Relaxed structures from a DFT study of Al(OiPr)3 adsorbed on bare Cu(111)

They can include metastable forms and reference structures, such as a clean host or a free molecule. Learned potentials proposed many of the starting structures, and made any amorphous part.

The free adsorbate (AlC9H21O3), relaxed in vdW-DF2:
34
AlC9H21O3
Al -0.001 -0.001 0
C 3.189 -1.207 -0.583
C 2.827 0.286 -0.582
C 3.235 0.988 0.722
O 1.41 0.466 -0.836
H 2.874 -1.674 -1.519
H 4.27 -1.341 -0.48
H 2.698 -1.72 0.249
H 3.337 0.774 -1.421
H 4.316 0.928 0.869
H 2.951 2.042 0.69
H 2.744 0.517 1.578
C -1.527 0.382 -3.081
C -1.972 1.121 -1.809
C -1.479 2.575 -1.772
O -1.535 0.404 -0.625
H -1.885 -0.649 -3.066
H -0.436 0.375 -3.156
H -1.93 0.872 -3.971
H -3.067 1.117 -1.763
H -1.881 3.139 -2.618
H -1.804 3.062 -0.851
H -0.388 2.61 -1.822
C -1.693 -0.269 3.004
C -0.856 -1.403 2.393
C -1.724 -2.471 1.71
O 0.122 -0.871 1.462
H -2.292 0.221 2.232
H -1.042 0.475 3.468
H -2.369 -0.659 3.769
H -0.27 -1.879 3.188
H -2.401 -2.936 2.432
H -2.324 -2.023 0.914
H -1.095 -3.252 1.279
